Relaxed structures: amorphous C86B8Si6 at 2.367 g/cm³

A learned potential made each cell by melting and quenching, and DFT then relaxed it at 0 K.

A cell of the glass, at a fixed density (8 B, 86 C and 6 Si atoms), relaxed in r2SCAN+rVV10:
100
Lattice="9.6675 0 0 0 9.6675 0 0 0 9.6675" pbc="T T T"
C 0.046 2.579 0.046
C 6.965 8.04 0.047
B 3.806 0.4 0.287
C 4.588 4.605 0.322
C 2.152 7.975 0.293
C 5.656 8.688 0.272
C 3.124 1.96 0.525
C 3.824 6.05 0.64
C 9.191 7.512 0.684
C 8.339 4.36 0.922
C 1.769 1.346 1.037
C 7.019 4.893 0.972
C 7.946 8.061 1.1
C 3.05 8.966 1.133
C 0.73 2.425 1.22
C 0.866 7.713 1.343
C 3.897 2.526 1.624
C 4.616 3.735 1.569
B 4.736 8.367 1.606
C 4.115 6.899 1.782
C 9.397 4.581 1.862
C 2.101 0.157 2.017
C 0.622 3.506 2.097
C 0.774 9.026 2.136
C 6.43 5.15 2.323
C 7.88 8.811 2.344
C 9.214 9.51 2.548
C 5.491 4.074 2.574
Si 0.684 6.04 2.571
C 3.777 1.898 2.864
B 6.617 9.632 2.884
C 5.141 9.095 3.027
C 1.648 3.596 3.136
C 3.672 6.819 3.121
C 2.793 0.815 3.209
C 2.081 4.886 3.185
Si 8.026 7.234 3.233
C 8.865 1.014 3.305
C 7.399 1.238 3.29
C 6.743 6.024 3.314
C 5.615 3.266 3.848
C 3.002 5.788 3.774
C 6.967 2.403 3.86
B 1.727 1.894 3.984
C 4.41 2.442 3.959
C 9.55 6.828 4.028
B 4.222 8.002 4.004
C 3.833 9.554 3.976
C 0.136 1.727 4.059
C 7.862 2.961 4.772
C 9.221 2.637 4.947
Si 6 5.95 5.043
C 5.799 4.069 5.187
C 4.103 0.597 5.253
C 3.907 2.151 5.315
C 2.386 2.312 5.345
C 4.705 7.296 5.381
Si 0.137 7.804 5.426
C 7.222 3.912 5.523
Si 3.262 6.032 5.565
C 0.275 3.261 6
B 4.679 3.369 6.277
C 7.955 4.756 6.332
C 5.174 8.362 6.277
C 8.756 9.042 6.326
C 4.6 0.027 6.367
C 1.64 2.807 6.4
C 3.668 4.541 6.501
C 7.24 6.004 6.471
C 9.315 4.338 6.63
C 7.399 9.391 6.61
C 1.449 7.836 6.693
C 6.496 8.277 6.718
C 2.308 6.788 6.925
C 9.664 0.052 7.147
C 7.029 0.962 7.172
C 7.133 7.083 7.298
C 0.204 5.123 7.626
C 1.107 8.839 7.621
Si 5.303 1.102 7.743
C 9.287 1.246 7.762
C 7.983 1.771 7.768
C 3.471 4.914 7.804
B 1.884 2.519 7.938
C 5.123 3.055 7.93
C 2.855 6.185 8.111
C 9.609 6.018 8.41
C 0.593 1.798 8.626
C 7.62 2.929 8.619
C 6.342 3.545 8.644
C 7.606 7.353 8.647
C 3.968 3.873 8.76
C 1.574 8.966 8.923
C 2.998 2.761 8.961
C 8.925 6.962 9.1
C 5.076 0.078 9.244
B 1.33 0.679 9.392
C 2.917 6.695 9.45
C 8.552 3.348 9.595
C 6.095 4.526 9.651

A cell of the glass, at a fixed density (8 B, 86 C and 6 Si atoms), relaxed in r2SCAN+rVV10:
100
Lattice="9.6675 0 0 0 9.6675 0 0 0 9.6675" pbc="T T T"
C 4.268 5.468 0.037
C 1.598 1.981 0.237
C 8.694 4.536 0.205
Si 0.769 8.266 0.221
C 8.264 0.69 0.302
C 2.313 4.233 0.325
C 9.33 5.806 0.468
B 6.899 2.64 0.802
C 5.055 1.065 0.927
C 7.481 4.088 0.929
C 3.69 0.499 1.037
C 6.715 6.524 1.372
B 2.571 1.678 1.541
C 5.595 2.234 1.504
C 6.61 5.008 1.578
C 4.095 5.476 1.629
C 9.115 6.514 1.718
C 2.797 4.456 1.767
C 7.962 7.166 1.925
C 3.389 3.062 2.007
C 1.355 8.405 1.966
C 4.763 3.196 2.123
B 5.627 7.375 2.183
Si 3.171 8.632 2.153
C 4.121 6.899 2.314
C 5.32 4.611 2.36
C 1.209 1.235 2.48
C 1.629 4.827 2.616
C 0.543 9.581 2.556
Si 0.976 6.662 2.737
C 7.748 8.378 2.683
C 8.765 9.434 2.912
C 0.491 2.358 2.969
C 6.341 8.519 2.961
C 0.734 3.883 3.128
C 8.168 0.902 3.51
C 8.886 2.109 3.516
C 3.954 6.752 3.816
C 5.84 9.593 3.811
C 9.257 4.334 3.946
C 3.236 9.066 3.994
C 6.837 0.902 4.094
C 8.354 3.287 4.083
C 5.477 4.909 4.065
C 4.471 0.191 4.311
C 0.614 6.964 4.451
C 4.593 5.827 4.631
C 3.589 7.8 4.645
B 1.777 9.396 4.612
C 7.138 3.245 4.74
C 6.475 2.026 4.863
Si 9.165 5.755 5.037
C 6.316 4.405 5.065
C 0.818 8.232 5.108
C 4.221 1.204 5.265
C 1.634 1.042 5.39
C 5.277 2.054 5.626
C 2.888 1.564 5.728
C 9.323 8.725 5.913
C 0.445 1.531 6.046
C 4.52 6.302 6.043
C 3.926 7.545 6.05
B 8.982 0.535 6.151
C 2.797 2.633 6.596
C 5.091 3.091 6.553
C 5.866 4.355 6.621
C 8.513 7.915 6.732
B 1.072 8.117 6.701
B 8.521 6.327 6.831
C 0.444 2.662 6.875
C 1.637 3.417 6.856
C 7.778 0.558 7.094
C 3.866 3.276 7.113
C 1.99 4.725 7.181
C 4.758 5.422 7.24
B 3.542 8.3 7.345
C 7.115 4.243 7.448
Si 0.855 6.187 7.54
C 7.614 8.811 7.464
C 7.75 3.05 7.599
C 3.452 4.588 7.622
C 2.061 8.725 7.614
C 7.69 5.529 7.827
C 7.39 1.628 7.866
C 9.167 3.094 7.896
C 6.705 8.308 8.332
C 4.285 8.85 8.601
C 5.091 5.923 8.699
C 5.652 9.115 8.871
C 2.007 9.379 8.919
Si 6.712 6.595 9.012
C 9.593 3.629 9.081
C 3.239 4.693 9.122
C 1.023 0.777 9.307
C 0.535 6.533 9.31
C 7.165 1.4 9.397
C 3.361 9.477 9.44
C 9.426 0.229 9.541
C 5.926 0.566 9.633
C 1.24 3.281 9.65

A cell of the glass, at a fixed density (8 B, 86 C and 6 Si atoms), relaxed in r2SCAN+rVV10:
100
Lattice="9.6675 0 0 0 9.6675 0 0 0 9.6675" pbc="T T T"
C 1.572 4.902 0.129
C 6.153 1.02 0.248
C 2.529 2.417 0.218
C 0.397 8.741 0.289
C 4.058 9.541 0.384
C 9.272 3.45 0.505
C 2.602 5.841 0.485
C 6.175 3.44 0.59
C 5.357 6.447 0.563
C 0.307 4.739 0.695
C 6.797 2.202 0.836
C 2.855 9.098 0.879
C 5.049 0.512 1.323
C 8.181 7.521 1.397
C 2.989 2.298 1.599
C 5.005 5.421 1.6
B 9.394 8.524 1.639
C 9.074 2.606 1.678
C 5.75 4.239 1.72
C 7.825 1.911 1.783
C 2.63 6.064 1.905
Si 6.335 7.585 1.94
Si 9.431 5.916 1.987
C 4.276 1.707 2.162
C 2.718 9.095 2.393
C 3.872 5.866 2.496
C 5.436 9.25 2.484
C 0.428 2.413 2.645
B 2.899 0.992 2.737
B 1.97 2.518 2.723
C 1.447 6.354 2.733
C 7.633 0.926 2.792
Si 1.165 8.269 2.918
C 5.814 3.609 3.069
C 6.52 0.151 3.295
C 5.015 2.471 3.258
B 4.029 9.005 3.29
C 8.427 5.508 3.398
C 6.293 6.655 3.508
C 7.028 5.516 3.632
C 8.585 0.963 3.841
C 0.077 1.668 3.789
C 3.973 6.191 3.862
C 2.386 1.718 4.141
C 6.449 4.265 4.176
C 1.592 5.984 4.164
C 5.176 6.606 4.385
C 4.73 2.285 4.605
C 8.876 6.001 4.621
C 2.882 6.127 4.743
C 6.774 9.565 4.695
C 1.111 1.483 4.765
C 8.098 0.288 4.952
C 0.556 5.773 4.997
C 3.516 1.671 5.073
C 6.375 3.892 5.575
C 5.365 2.919 5.71
C 8.104 6.423 5.746
C 5.437 6.463 5.748
Si 4.176 9.431 5.707
C 6.061 9.518 5.949
C 3.044 6.344 6.108
C 6.756 6.252 6.139
C 0.89 1.538 6.171
C 8.269 0.577 6.302
C 3.37 2.031 6.481
C 0.673 5.671 6.476
C 4.337 6.203 6.68
C 1.816 6.573 6.822
C 9.329 1.294 6.878
C 4.575 2.612 6.879
C 9.018 6.331 6.95
C 7.029 0.201 6.979
C 1.999 2.068 7.029
B 6.814 4.92 6.972
C 0.608 4.285 7.171
C 1.437 7.713 7.474
C 1.695 3.39 7.611
C 3.505 9.216 7.649
B 9.605 7.596 7.689
C 8.226 5.341 7.834
C 9.162 4.177 7.931
C 4.457 5.707 7.977
C 2.291 8.679 8.146
C 5.186 2.519 8.189
C 5.728 4.951 8.285
C 9.176 1.578 8.387
C 4.288 0.175 8.676
Si 7.676 0.257 8.719
C 5.257 1.252 8.759
Si 1.424 1.378 8.863
C 9.04 3.044 8.866
C 5.671 3.612 8.906
C 9.052 8.254 8.945
B 2.156 3.648 9.04
C 7.642 6.134 9.008
C 6.339 5.885 9.275
B 3.903 6.109 9.397
C 8.229 7.287 9.632
C 1.784 8.98 9.559
